Relaxed surfaces of CrTi17O36 (Cm)

Miller indices refer to the conventional cell with roughly a = 10.3 Å, b = 11.4 Å, c = 11.4 Å, beta = 111.7°. A slab's termination, or an adsorbate's site, needn't be the most stable one. Unless it was free, the lattice is the bulk crystal's, which may come from another functional.

A (001) slab (1 Cr, 36 O and 17 Ti atoms, net moment 2 μB), relaxed in r2SCAN+U with the first 18 atoms held:
54
Lattice="7.6751 0 0 -0.7731 7.6362 0 0 0 24.0607" pbc="T T F"
O 0.685 0.757 9.644
O 5.567 3.373 9.606
O 2.795 5.878 9.606
Ti 6.886 4.698 10.338
Ti 3.981 7.324 10.338
Ti 1.942 2.149 10.363
O 3.614 1.174 10.475
O 0.804 3.714 10.475
O 5.735 6.345 10.524
O 6 1.023 11.058
O 3.178 3.516 11.066
O 0.414 6.073 11.058
Ti 4.876 2.564 11.213
Ti 2.06 5.109 11.213
Cr 6.854 7.583 11.178
O 1.229 1.36 11.929
O 6.091 3.944 11.934
O 3.31 6.458 11.934
O 1.707 1.891 6.118
O 6.582 4.433 6.118
O 3.747 6.995 6.118
O 6.614 7.318 6.711
O 4.562 2.217 6.756
O 1.746 4.761 6.757
Ti 5.627 0.555 6.9
Ti 2.8 3.094 6.924
Ti -0.011 5.652 6.9
O 6.932 2.01 7.526
O 4.112 4.55 7.5
O 1.303 7.1 7.525
Ti 0.922 1.018 7.573
Ti 5.781 3.569 7.584
Ti 2.971 6.111 7.584
O 7.031 5.014 8.446
O 4.28 7.499 8.446
O 2.173 2.401 8.451
O 6.654 7.365 13.02
O 4.616 2.287 13.106
O 1.813 4.821 13.107
Ti 1.032 1.136 13.915
O 2.696 0.145 14.02
O -0.13 2.696 14.022
Ti 5.885 3.671 13.991
O 4.727 5.231 14.036
Ti 3.067 6.22 13.991
Ti 4.001 1.596 14.634
Ti 1.184 4.141 14.634
Ti 6.048 6.692 14.569
O 2.238 2.476 14.783
O 7.103 5.031 14.786
O 4.29 7.574 14.789
O 0.23 0.251 15.367
O 5.094 2.798 15.442
O 2.271 5.349 15.442

A (001) slab (1 Cr, 36 O and 17 Ti atoms, net moment 2 μB), relaxed in r2SCAN+U with the first 18 atoms held:
54
Lattice="7.6751 0 0 -0.7731 7.6362 0 0 0 24.0607" pbc="T T F"
O 1.707 1.891 6.119
O 6.582 4.433 6.119
O 3.747 6.995 6.118
O 6.614 7.318 6.711
O 4.562 2.217 6.756
O 1.746 4.761 6.757
Ti 5.627 0.555 6.901
Ti 2.8 3.094 6.924
Ti -0.011 5.652 6.901
O 6.932 2.01 7.527
O 4.112 4.55 7.501
O 1.303 7.1 7.526
Ti 0.922 1.018 7.574
Ti 5.781 3.569 7.584
Ti 2.971 6.111 7.584
O 7.031 5.014 8.447
O 4.28 7.499 8.447
O 2.173 2.401 8.452
O 0.681 0.752 9.604
O 5.567 3.369 9.562
O 2.791 5.878 9.562
Ti 1.878 2.077 10.447
Ti 6.835 4.642 10.414
Ti 3.93 7.267 10.414
O 3.574 1.128 10.478
O 0.763 3.669 10.477
O 5.697 6.302 10.511
O 5.979 0.999 11
O 3.154 3.489 11.021
O 0.392 6.049 11
Ti 4.864 2.556 11.088
Ti 2.054 5.096 11.088
Cr 6.842 7.569 11.057
O 6.03 3.873 11.95
O 3.247 6.389 11.95
O 1.162 1.285 11.956
O 6.573 7.272 12.949
O 4.537 2.194 13.035
O 1.727 4.734 13.035
O 2.574 0.009 14.021
Ti 0.905 1.001 13.95
O -0.249 2.561 14.021
Ti 5.759 3.536 14.007
O 4.607 5.096 14.03
Ti 2.939 6.085 14.007
Ti 3.889 1.469 14.529
Ti 1.07 4.017 14.529
Ti 5.93 6.56 14.461
O 2.136 2.362 14.71
O 6.999 4.917 14.706
O 4.188 7.458 14.706
O 0.092 0.1 15.344
O 4.96 2.651 15.413
O 2.139 5.201 15.413

A (001) slab (1 Cr, 36 O and 17 Ti atoms, net moment 2 μB), relaxed in r2SCAN+U with the first 18 atoms held:
54
Lattice="7.6751 0 0 -0.7731 7.6362 0 0 0 24.0607" pbc="T T F"
O 5.094 2.798 6.118
O 2.271 5.349 6.118
O 0.23 0.251 6.193
O 2.238 2.476 6.777
O 7.103 5.031 6.775
O 4.29 7.574 6.771
Ti 4.001 1.596 6.926
Ti 1.184 4.141 6.926
Ti 6.048 6.692 6.991
O 2.696 0.145 7.54
O -0.13 2.696 7.538
O 4.727 5.231 7.524
Ti 1.032 1.136 7.646
Ti 5.885 3.671 7.57
Ti 3.067 6.22 7.57
O 4.616 2.287 8.454
O 1.813 4.821 8.453
O 6.654 7.365 8.54
O 1.228 1.36 9.588
O 6.096 3.955 9.579
O 3.32 6.464 9.579
Ti 4.925 2.623 10.427
Ti 2.113 5.165 10.427
Cr 0.004 0.006 10.458
O 6.045 1.074 10.513
O 3.223 3.566 10.503
O 0.458 6.123 10.511
O 3.64 1.205 11.034
O 0.831 3.744 11.035
O 5.763 6.377 11.01
Ti 1.943 2.151 11.081
Ti 6.893 4.709 11.093
Ti 3.989 7.334 11.093
O 0.75 0.829 11.931
O 5.644 3.445 11.971
O 2.859 5.962 11.971
O 2.256 2.496 13.044
O 7.129 5.095 13.043
O 4.351 7.606 13.043
Ti 1.05 1.161 14.018
O 7.059 2.149 14.036
Ti 5.912 3.712 14.003
Ti 3.099 6.254 14.003
O 1.428 7.238 14.036
O 4.239 4.689 14.05
Ti 2.92 3.229 14.533
Ti 5.744 0.689 14.55
Ti 0.108 5.783 14.55
O 4.67 2.337 14.731
O 1.856 4.88 14.731
O 6.72 7.433 14.765
O 1.848 2.043 15.419
O 6.715 4.588 15.416
O 3.889 7.142 15.416

A (001) slab with H added as an adsorbate (1 Cr, 1 H, 36 O and 17 Ti atoms, net moment 3 μB), relaxed in r2SCAN+U with the first 18 atoms held:
55
Lattice="7.6751 0 0 -0.7731 7.6362 0 0 0 24.0607" pbc="T T F"
O 5.094 2.798 6.118
O 2.271 5.349 6.118
O 0.23 0.251 6.193
O 2.238 2.476 6.777
O 7.103 5.031 6.775
O 4.29 7.574 6.771
Ti 4.001 1.596 6.926
Ti 1.184 4.141 6.926
Ti 6.048 6.692 6.991
O 2.696 0.145 7.54
O -0.13 2.696 7.538
O 4.727 5.231 7.524
Ti 1.032 1.136 7.646
Ti 5.885 3.671 7.57
Ti 3.067 6.22 7.57
O 4.616 2.287 8.454
O 1.813 4.821 8.453
O 6.654 7.365 8.54
O 1.265 1.4 9.605
O 6.106 3.981 9.593
O 3.347 6.476 9.593
Cr 0.072 0.08 10.424
Ti 4.939 2.662 10.44
Ti 2.152 5.18 10.44
O 6.022 1.07 10.517
O 3.258 3.604 10.536
O 0.457 6.099 10.515
O 3.631 1.236 11.071
O 0.865 3.738 11.072
Ti 6.965 4.661 11.104
Ti 3.936 7.398 11.105
Ti 1.94 2.145 11.156
O 5.732 6.342 11.297
O 5.695 3.432 11.994
O 2.84 6.012 11.993
O 0.817 0.903 12.055
H 5.861 6.48 12.251
O 5.136 0.021 13.077
O 2.322 2.57 13.092
O -0.497 5.113 13.076
Ti 1.084 1.2 14.033
Ti 5.945 3.744 14.047
Ti 3.125 6.292 14.049
O 7.091 2.19 14.104
O 4.287 4.743 14.061
O 1.465 7.276 14.105
Ti 5.767 0.735 14.592
Ti 2.952 3.266 14.598
Ti 0.15 5.812 14.593
O 6.737 7.453 14.748
O 4.709 2.385 14.79
O 1.898 4.926 14.791
O 1.887 2.089 15.466
O 6.745 4.631 15.458
O 3.928 7.178 15.458

A (001) slab with H added as an adsorbate (1 Cr, 1 H, 36 O and 17 Ti atoms, net moment 3 μB), relaxed in r2SCAN+U with the first 18 atoms held:
55
Lattice="7.6751 0 0 -0.7731 7.6362 0 0 0 24.0607" pbc="T T F"
O 1.707 1.891 6.119
O 6.582 4.433 6.119
O 3.747 6.995 6.118
O 6.614 7.318 6.711
O 4.562 2.217 6.756
O 1.746 4.761 6.757
Ti 5.627 0.555 6.901
Ti 2.8 3.094 6.924
Ti -0.011 5.652 6.901
O 6.932 2.01 7.527
O 4.112 4.55 7.501
O 1.303 7.1 7.526
Ti 0.922 1.018 7.574
Ti 5.781 3.569 7.584
Ti 2.971 6.111 7.584
O 7.031 5.014 8.447
O 4.28 7.499 8.447
O 2.173 2.401 8.452
O 0.709 0.779 9.564
O 5.553 3.341 9.564
O 2.759 5.863 9.566
Ti 1.863 2.058 10.355
Ti 6.769 4.674 10.419
Ti 3.968 7.208 10.417
O 3.548 1.104 10.476
O 0.742 3.64 10.477
O 5.591 6.187 10.519
O 5.943 0.963 11.027
O 3.149 3.483 11.027
Ti 4.823 2.514 11.056
Ti 2.014 5.05 11.057
O 0.353 6.007 11.052
Cr 6.839 7.571 11.125
O 1.172 1.277 12.023
O 6.023 3.794 11.989
O 3.168 6.375 11.993
O 4.501 2.13 13.042
O 1.686 4.677 13.047
O 6.494 7.254 13.073
Ti 0.921 1.005 13.824
Ti 2.877 6.049 13.95
Ti 5.745 3.467 13.955
O 4.576 5.061 14.025
O 7.379 2.466 14.111
O 1.737 7.587 14.114
Ti 3.871 1.441 14.545
Ti 1.041 3.979 14.544
Ti 5.818 6.456 14.485
O 2.107 2.323 14.691
O 6.952 4.859 14.723
O 4.15 7.404 14.743
O 4.914 2.62 15.417
O 2.078 5.166 15.423
O -0.65 7.591 15.542
H 0.056 7.149 16.029

A (001) slab with H added as an adsorbate (1 Cr, 1 H, 36 O and 17 Ti atoms, net moment 3 μB), relaxed in r2SCAN+U with the first 18 atoms held:
55
Lattice="7.6751 0 0 -0.7731 7.6362 0 0 0 24.0607" pbc="T T F"
O 1.707 1.891 6.119
O 6.582 4.433 6.119
O 3.747 6.995 6.118
O 6.614 7.318 6.711
O 4.562 2.217 6.756
O 1.746 4.761 6.757
Ti 5.627 0.555 6.901
Ti 2.8 3.094 6.924
Ti -0.011 5.652 6.901
O 6.932 2.01 7.527
O 4.112 4.55 7.501
O 1.303 7.1 7.526
Ti 0.922 1.018 7.574
Ti 5.781 3.569 7.584
Ti 2.971 6.111 7.584
O 7.031 5.014 8.447
O 4.28 7.499 8.447
O 2.173 2.401 8.452
O 0.701 0.777 9.555
O 5.552 3.34 9.567
O 2.763 5.865 9.575
Ti 1.839 2.016 10.413
Ti 6.754 4.684 10.415
Ti 3.997 7.232 10.372
O 3.556 1.095 10.48
O 0.734 3.642 10.486
O 5.594 6.195 10.5
O 5.947 0.97 11.037
O 3.138 3.477 11.039
Ti 1.99 5.019 11.032
O 0.362 6.009 11.032
Ti 4.813 2.521 11.059
Cr 6.856 7.578 11.131
O 1.175 1.259 12.017
O 5.985 3.832 11.99
O 3.221 6.365 12.001
O 4.482 2.159 13.047
O 6.541 7.194 13.04
O 1.671 4.725 13.064
Ti 2.976 6.11 13.82
Ti 0.885 0.921 13.946
O 7.397 2.521 14.02
Ti 5.701 3.505 13.954
O 4.561 5.048 14.115
O 1.756 7.558 14.109
Ti 3.856 1.442 14.544
Ti 0.97 3.915 14.471
Ti 5.92 6.529 14.546
O 2.091 2.317 14.728
O 6.981 4.855 14.737
O 4.155 7.427 14.678
O 0.058 0.079 15.414
O 4.906 2.62 15.421
O 2.166 5.054 15.534
H 2.857 4.606 16.036

A (001) slab with H added as an adsorbate (1 Cr, 1 H, 36 O and 17 Ti atoms, net moment 3 μB), relaxed in r2SCAN+U with the first 18 atoms held:
55
Lattice="7.6751 0 0 -0.7731 7.6362 0 0 0 24.0607" pbc="T T F"
O 5.094 2.798 6.118
O 2.271 5.349 6.118
O 0.23 0.251 6.193
O 2.238 2.476 6.777
O 7.103 5.031 6.775
O 4.29 7.574 6.771
Ti 4.001 1.596 6.926
Ti 1.184 4.141 6.926
Ti 6.048 6.692 6.991
O 2.696 0.145 7.54
O -0.13 2.696 7.538
O 4.727 5.231 7.524
Ti 1.032 1.136 7.646
Ti 5.885 3.671 7.57
Ti 3.067 6.22 7.57
O 4.616 2.287 8.454
O 1.813 4.821 8.453
O 6.654 7.365 8.54
O 1.254 1.434 9.607
O 6.142 3.94 9.593
O 3.32 6.482 9.599
Cr 0.074 0.068 10.43
Ti 4.949 2.632 10.442
Ti 2.175 5.213 10.417
O 3.202 3.574 10.508
O 0.467 6.067 10.507
O 6.06 1.1 10.554
O 3.677 1.199 11.063
Ti 2.027 2.058 11.139
Ti 6.75 4.838 11.107
O 5.699 6.338 11.089
Ti 4.058 7.32 11.152
O 0.832 3.737 11.33
O 5.615 3.491 11.993
O 2.867 5.974 12.002
O 0.872 0.862 12.063
H 0.956 3.888 12.283
O 5.114 0.019 13.089
O 2.336 2.573 13.098
O -0.492 5.099 13.086
Ti 1.082 1.184 14.028
O 7.091 2.195 14.055
Ti 5.932 3.753 14.056
O 4.278 4.735 14.115
Ti 3.133 6.288 14.063
O 1.47 7.266 14.123
Ti 5.777 0.731 14.589
Ti 2.955 3.249 14.624
Ti 0.138 5.817 14.599
O 4.717 2.376 14.809
O 1.878 4.906 14.768
O 6.745 7.472 14.784
O 1.88 2.076 15.472
O 6.736 4.633 15.466
O 3.942 7.176 15.466

A (001) slab with H added as an adsorbate (1 Cr, 1 H, 36 O and 17 Ti atoms, net moment 3 μB), relaxed in r2SCAN+U with the first 18 atoms held:
55
Lattice="7.6751 0 0 -0.7731 7.6362 0 0 0 24.0607" pbc="T T F"
O 5.094 2.798 6.118
O 2.271 5.349 6.118
O 0.23 0.251 6.193
O 2.238 2.476 6.777
O 7.103 5.031 6.775
O 4.29 7.574 6.771
Ti 4.001 1.596 6.926
Ti 1.184 4.141 6.926
Ti 6.048 6.692 6.991
O 2.696 0.145 7.54
O -0.13 2.696 7.538
O 4.727 5.231 7.524
Ti 1.032 1.136 7.646
Ti 5.885 3.671 7.57
Ti 3.067 6.22 7.57
O 4.616 2.287 8.454
O 1.813 4.821 8.453
O 6.654 7.365 8.54
O 1.28 1.412 9.61
O 6.116 3.947 9.584
O 3.309 6.487 9.586
Cr 0.055 0.059 10.415
Ti 4.953 2.606 10.436
Ti 2.092 5.191 10.433
O 6.066 1.092 10.519
O 3.257 3.603 10.525
O 0.477 6.145 10.515
O 0.852 3.777 11.048
O 3.675 1.235 11.08
Ti 2.008 2.225 11.069
Ti 6.855 4.777 11.076
O 5.711 6.317 11.077
Ti 4.065 7.301 11.078
O 5.691 3.45 12.009
O 2.859 6.009 12.012
O 0.818 0.88 12.069
O 5.135 0.035 13.073
O 2.278 2.603 13.103
O -0.457 5.093 13.067
Ti 1.045 1.14 13.85
Ti 5.989 3.74 13.983
O 4.282 4.735 14.048
Ti 3.134 6.331 13.981
O 7.142 2.211 14.144
O 1.488 7.298 14.143
Ti 3.017 3.358 14.514
Ti 5.778 0.733 14.571
Ti 0.146 5.802 14.571
O 4.721 2.397 14.75
O 6.755 7.462 14.713
O 1.914 4.921 14.78
O 6.739 4.652 15.441
O 3.932 7.21 15.45
O 2.027 2.043 15.575
H 2.541 1.384 16.056

A (001) slab with H added as an adsorbate (1 Cr, 1 H, 36 O and 17 Ti atoms, net moment 3 μB), relaxed in r2SCAN+U with the first 18 atoms held:
55
Lattice="7.6751 0 0 -0.7731 7.6362 0 0 0 24.0607" pbc="T T F"
O 5.094 2.798 6.118
O 2.271 5.349 6.118
O 0.23 0.251 6.193
O 2.238 2.476 6.777
O 7.103 5.031 6.775
O 4.29 7.574 6.771
Ti 4.001 1.596 6.926
Ti 1.184 4.141 6.926
Ti 6.048 6.692 6.991
O 2.696 0.145 7.54
O -0.13 2.696 7.538
O 4.727 5.231 7.524
Ti 1.032 1.136 7.646
Ti 5.885 3.671 7.57
Ti 3.067 6.22 7.57
O 4.616 2.287 8.454
O 1.813 4.821 8.453
O 6.654 7.365 8.54
O 1.275 1.419 9.598
O 6.116 3.946 9.592
O 3.311 6.483 9.584
Cr 0.06 0.079 10.429
Ti 4.919 2.588 10.392
Ti 2.127 5.163 10.441
O 6.062 1.101 10.52
O 3.263 3.603 10.518
O 0.482 6.146 10.525
O 3.668 1.223 11.053
Ti 1.969 2.186 11.102
O 0.856 3.785 11.074
Ti 6.883 4.811 11.052
O 5.715 6.323 11.066
Ti 4.065 7.3 11.078
O 5.667 3.437 12.023
O 2.897 5.976 12.009
O 0.818 0.947 12.07
O 5.156 0.022 13.066
O 2.345 2.591 13.082
O 7.149 5.135 13.082
Ti 5.905 3.692 13.848
Ti 1.09 1.239 13.961
Ti 3.179 6.287 13.99
O 7.112 2.224 14.147
O 4.344 4.764 14.145
O 1.477 7.281 14.052
Ti 0.208 5.908 14.494
Ti 5.78 0.72 14.568
Ti 2.959 3.275 14.591
O 4.72 2.38 14.714
O 1.908 4.95 14.751
O 6.774 7.466 14.76
O 3.938 7.198 15.443
O 1.887 2.133 15.461
O 6.882 4.587 15.549
H -0.264 3.918 16.001

A (001) slab (1 Cr, 36 O and 17 Ti atoms, net moment 2 μB), relaxed in r2SCAN+U with the first 18 atoms held:
54
Lattice="7.6751 0 0 -0.7731 7.6362 0 0 0 24.0607" pbc="T T F"
O 5.094 2.798 6.118
O 2.271 5.349 6.118
O 0.23 0.251 6.193
O 2.238 2.476 6.777
O 7.103 5.031 6.775
O 4.29 7.574 6.771
Ti 4.001 1.596 6.926
Ti 1.184 4.141 6.926
Ti 6.048 6.692 6.991
O 2.696 0.145 7.54
O -0.13 2.696 7.538
O 4.727 5.231 7.524
Ti 1.032 1.136 7.646
Ti 5.885 3.671 7.57
Ti 3.067 6.22 7.57
O 4.616 2.287 8.454
O 1.813 4.821 8.453
O 6.654 7.365 8.54
O 1.258 1.392 9.615
O 6.107 3.954 9.574
O 3.319 6.475 9.574
Ti 4.944 2.608 10.419
Ti 2.097 5.181 10.418
Cr 0.074 0.081 10.481
O 6.114 1.051 10.473
O 3.249 3.595 10.504
O 0.429 6.189 10.471
O 3.689 1.227 11.028
O 0.848 3.794 11.027
Ti 2.003 2.216 11.085
Ti 6.832 4.765 11.091
O 5.726 6.335 11.097
Ti 4.051 7.278 11.091
O 0.749 0.829 11.971
O 5.664 3.429 11.962
O 2.84 5.981 11.962
O 2.257 2.497 13.049
O -0.514 5.07 13.056
O 4.322 7.634 13.057
Ti 1.045 1.155 14.044
O 7.058 2.145 14.043
Ti 5.917 3.715 14.005
O 4.242 4.692 14.025
Ti 3.102 6.26 14.006
O 1.424 7.238 14.044
Ti 2.924 3.234 14.539
Ti 5.737 0.693 14.559
Ti 0.114 5.776 14.559
O 4.672 2.347 14.747
O 1.866 4.884 14.748
O 6.716 7.428 14.775
O 1.855 2.052 15.431
O 6.707 4.587 15.424
O 3.89 7.133 15.424
